Relaxed point defects in YSc2Al3Cu6 (C2/m)

Each is one defect in a periodic cell, named by the atoms that it adds and removes. Nearby atoms may have rearranged, and its site needn't be the most stable one. Unless it was free, the lattice is the bulk crystal's, which may come from another functional.

One Y vacancy (Al12Cu24Sc8Y3), relaxed in r2SCAN:
47
Lattice="5.8308 0 8.2189 -2.9945 -5.1368 8.2759 5.989 0 -16.5517" pbc="T T T"
Sc 5.961 0 -13.106
Cu 5.214 -1.269 -10.367
Al 7.395 0 -10.238
Cu 4.501 -2.676 -8.304
Y 2.995 0 -8.276
Cu 5.854 0 -8.289
Cu 9.166 0 -8.326
Al 7.44 0 -6.372
Al 3.026 -2.564 -6.327
Cu 5.227 -3.807 -6.173
Cu 5.182 -1.293 -6.221
Cu 9.552 -1.292 -6.199
Sc 7.391 -2.58 -4.762
Sc 2.96 0 -4.743
Al 5.91 0 -4.166
Al 1.497 -2.568 -4.138
Sc 4.429 -2.58 -3.571
Sc 8.86 0 -3.59
Cu 6.593 -3.807 -2.16
Cu 2.22 -3.867 -2.091
Cu 2.268 -1.292 -2.133
Cu 6.638 -1.293 -2.111
Al 8.794 -2.564 -2.006
Al 4.38 0 -1.961
Cu 7.318 -2.676 -0.029
Y 4.413 -2.568 -0.028
Cu 1.507 -2.461 -0.028
Cu 2.654 0 -0.006
Cu 5.965 0 -0.044
Al 0.032 -2.573 1.949
Al 4.425 0 1.905
Cu 6.606 -1.269 2.034
Cu 2.187 -3.844 2.054
Cu 6.557 -3.845 2.077
Cu 2.233 -1.33 2.103
Sc 4.396 -2.557 3.514
Al -1.497 -2.568 4.138
Al 2.915 0 4.109
Sc 1.435 -2.557 4.705
Sc 5.859 0 4.773
Cu -0.727 -3.845 6.142
Cu 3.598 -1.33 6.116
Cu 3.644 -3.844 6.164
Al 5.799 -2.573 6.27
Y 1.418 -2.568 8.247
Cu 4.324 -2.461 8.247
Cu 3.611 -3.867 10.31

One Sc vacancy (Al12Cu24Sc7Y4), relaxed in r2SCAN:
47
Lattice="5.8308 0 8.2189 -2.9945 -5.1368 8.2759 5.989 0 -16.5517" pbc="T T T"
Y 5.987 0 -16.516
Al 8.885 0 -12.456
Cu 5.209 -1.281 -10.305
Al 7.367 0 -10.236
Cu 4.504 -2.608 -8.276
Cu 8.959 0 -8.311
Cu 5.867 0 -8.239
Al 3.011 -2.571 -6.295
Al 7.437 0 -6.325
Cu 5.234 -3.83 -6.217
Cu 5.177 -1.309 -6.177
Cu 9.567 -1.308 -6.241
Sc 7.366 -2.567 -4.728
Sc 2.977 0 -4.736
Al 5.927 0 -4.151
Sc 9.023 0 -3.679
Sc 4.38 -2.647 -3.605
Cu 6.613 -3.833 -2.15
Cu 2.23 -1.279 -2.114
Cu 6.635 -1.297 -2.134
Cu 2.214 -3.856 -2.029
Al 8.798 -2.559 -2.038
Al 4.382 0 -2.014
Cu 5.929 0 -0.064
Y 8.799 0 -0.081
Y 4.426 -2.564 -0.041
Cu 7.31 -2.587 -0.039
Cu 1.509 -2.529 -0.001
Cu 2.884 0 -0.016
Al 4.456 0 1.943
Cu 6.573 -3.829 2.034
Al 0.017 -2.566 1.981
Cu 6.603 -1.261 2.038
Cu 2.182 -3.828 2.099
Cu 2.239 -1.307 2.059
Sc 4.371 -2.57 3.548
Al 7.323 -2.553 4.077
Sc 1.385 -2.49 4.671
Sc 5.858 0 4.681
Cu 3.641 -3.84 6.142
Cu 3.619 -1.303 6.126
Cu -0.764 -3.858 6.161
Al 5.803 -2.578 6.238
Y 1.432 -2.573 8.235
Cu 4.315 -2.55 8.237
Cu 3.609 -3.876 10.314
Al 4.328 -2.584 12.353

One Cu vacancy (Al12Cu23Sc8Y4), relaxed in r2SCAN:
47
Lattice="5.8308 0 8.2189 -2.9945 -5.1368 8.2759 5.989 0 -16.5517" pbc="T T T"
Sc 5.97 0 -13.028
Cu 5.219 -1.269 -10.39
Al 7.389 0 -10.252
Cu 4.51 -2.479 -8.302
Cu 5.85 0 -8.283
Cu 9.022 0 -8.327
Al 7.435 0 -6.354
Al 3.028 -2.574 -6.313
Cu 5.191 -3.822 -6.196
Cu 5.184 -1.297 -6.193
Cu 9.593 -1.272 -6.232
Sc 7.375 -2.577 -4.788
Sc 2.963 0 -4.734
Al 10.311 -2.561 -4.211
Al 5.902 0 -4.156
Sc 8.847 0 -3.587
Sc 4.422 -2.557 -3.526
Cu 2.225 -3.868 -2.114
Cu 6.634 -3.836 -2.135
Cu 2.217 -1.283 -2.11
Cu 6.631 -1.297 -2.119
Al 8.797 -2.575 -2.025
Al 4.342 0 -1.947
Y 8.797 0 -0.056
Cu 1.515 -2.658 -0.026
Y 4.392 -2.55 -0.03
Cu 7.301 -2.606 -0.033
Y 0.202 0 -0.013
Cu 5.941 0 -0.049
Al 4.384 0 1.881
Cu 6.599 -3.865 2.044
Al 0.033 -2.563 1.963
Cu 6.592 -1.263 2.035
Cu 2.19 -3.84 2.083
Cu 2.197 -1.315 2.079
Sc 4.38 -2.559 3.487
Al 7.316 -2.576 4.065
Al 2.914 0 4.105
Sc 1.427 -2.58 4.75
Sc 5.855 0 4.701
Cu 3.639 -1.301 6.141
Cu -0.778 -3.854 6.165
Cu 3.636 -3.84 6.157
Al 5.802 -2.561 6.251
Y 1.397 -2.587 8.246
Cu 4.307 -2.531 8.243
Cu 3.597 -3.874 10.311

One Al vacancy (Al11Cu24Sc8Y4), relaxed in r2SCAN:
47
Lattice="5.8308 0 8.2189 -2.9945 -5.1368 8.2759 5.989 0 -16.5517" pbc="T T T"
Sc 5.932 0 -13.006
Cu 5.215 -1.274 -10.38
Al 7.384 0 -10.294
Cu 4.537 -2.562 -8.288
Cu 5.876 0 -8.288
Cu 8.949 0 -8.341
Al 3.018 -2.564 -6.309
Al 7.436 0 -6.349
Cu 5.154 -3.861 -6.201
Cu 5.205 -1.311 -6.199
Cu 9.575 -1.287 -6.231
Sc 7.406 -2.594 -4.808
Sc 2.956 0 -4.718
Al 10.313 -2.569 -4.19
Al 5.917 0 -4.162
Sc 4.453 -2.578 -3.594
Sc 8.838 0 -3.581
Cu 6.64 -3.839 -2.152
Cu 2.221 -3.863 -2.104
Cu 2.233 -1.275 -2.089
Cu 6.627 -1.3 -2.12
Al 8.792 -2.567 -2.01
Al 4.388 0 -1.979
Y 4.413 -2.567 -0.056
Y 8.815 0 -0.06
Cu 1.542 -2.574 -0.012
Cu 7.282 -2.568 -0.022
Y 0.027 0 0.01
Cu 5.91 0 0.019
Cu 2.918 0 0.054
Cu 6.581 -3.85 2.044
Al 0.024 -2.573 1.967
Cu 2.21 -3.826 2.077
Cu 2.159 -1.276 2.075
Cu 6.61 -1.231 2.062
Sc 4.411 -2.543 3.468
Al 7.318 -2.568 4.086
Al 2.928 0 4.061
Sc 1.458 -2.559 4.682
Sc 5.881 0 4.722
Cu 3.646 -1.298 6.124
Cu -0.761 -3.861 6.187
Cu 3.633 -3.837 6.156
Al 5.798 -2.569 6.266
Y 1.419 -2.57 8.22
Cu 4.287 -2.569 8.254
Cu 3.615 -3.906 10.338
